Relaxed crystal structures

Ca2Zn16Al (R3m), relaxed in r2SCAN:
{"group": "R3m", "cell": {"a": 8.944, "c": 13.058}, "sites": [["Ca", "3a", 0, 0, 0], ["Ca", "3a", 0, 0, 0.3225], ["Zn", "3a", 0, 0, 0.5595], ["Zn", "9b", 0.1633, 0.8367, 0.1487], ["Zn", "9b", 0.1657, 0.8343, 0.4941], ["Zn", "9b", 0.1701, 0.8299, 0.8401], ["Zn", "18c", 0, 0.2962, 0.6607], ["Al", "3a", 0, 0, 0.7574]]}

Ca3Zn2Ga3 (Cmcm), relaxed in r2SCAN:
{"group": "Cmcm", "cell": {"a": 4.419, "b": 10.749, "c": 14.859}, "sites": [["Ca", "4c", 0, 0.1231, 0.25], ["Ca", "8f", 0, 0.4062, 0.1078], ["Zn", "8f", 0, 0.2977, 0.5972], ["Ga", "4c", 0, 0.8294, 0.25], ["Ga", "8f", 0, 0.1121, 0.038]]}

Ca3Pt4Al7 (Immm), relaxed in r2SCAN:
{"group": "Immm", "cell": {"a": 4.243, "b": 9.734, "c": 12.92}, "sites": [["Ca", "2a", 0, 0, 0], ["Ca", "4i", 0, 0, 0.3046], ["Al", "2d", 0.5, 0, 0.5], ["Al", "4h", 0, 0.1974, 0.5], ["Al", "8l", 0, 0.3238, 0.309], ["Pt", "8l", 0, 0.2781, 0.1148]]}

Ca3Pt4ZnAl6 (Immm), relaxed in r2SCAN:
{"group": "Immm", "cell": {"a": 4.23, "b": 9.751, "c": 12.95}, "sites": [["Ca", "2a", 0, 0, 0], ["Ca", "4i", 0, 0, 0.3095], ["Zn", "2d", 0.5, 0, 0.5], ["Al", "4h", 0, 0.2046, 0.5], ["Al", "8l", 0, 0.3237, 0.3064], ["Pt", "8l", 0, 0.2734, 0.114]]}

CaMg6Zn2 (P4/mmm), relaxed in r2SCAN:
{"group": "P4/mmm", "cell": {"a": 4.404, "c": 10.43}, "sites": [["Ca", "1a", 0, 0, 0], ["Mg", "1b", 0, 0, 0.5], ["Mg", "1d", 0.5, 0.5, 0.5], ["Mg", "4i", 0, 0.5, 0.2794], ["Zn", "2h", 0.5, 0.5, 0.1173]]}

PmZn2Al2 (I4/mmm), relaxed in r2SCAN:
{"group": "I4/mmm", "cell": {"a": 4.155, "c": 10.868}, "sites": [["Pm", "2a", 0, 0, 0], ["Zn", "4e", 0, 0, 0.3891], ["Al", "4d", 0, 0.5, 0.25]]}

Ca2ZnAs2 (Cmc21), relaxed in r2SCAN:
{"group": "Cmc2_1", "cell": {"a": 4.188, "b": 15.888, "c": 7.13}, "sites": [["Ca", "4a", 0, 0.0303, 0], ["Ca", "4a", 0, 0.2037, 0.3334], ["Zn", "4a", 0, 0.4063, 0.1542], ["As", "4a", 0, 0.1706, 0.7426], ["As", "4a", 0, 0.4361, 0.7914]]}

CaMg6Zn2 (P-31m), relaxed in r2SCAN:
{"group": "P-31m", "cell": {"a": 5.442, "c": 7.665}, "sites": [["Ca", "1a", 0, 0, 0], ["Zn", "2c", "1/3", "2/3", 0], ["Mg", "6k", 0.3485, 0, 0.3308]]}
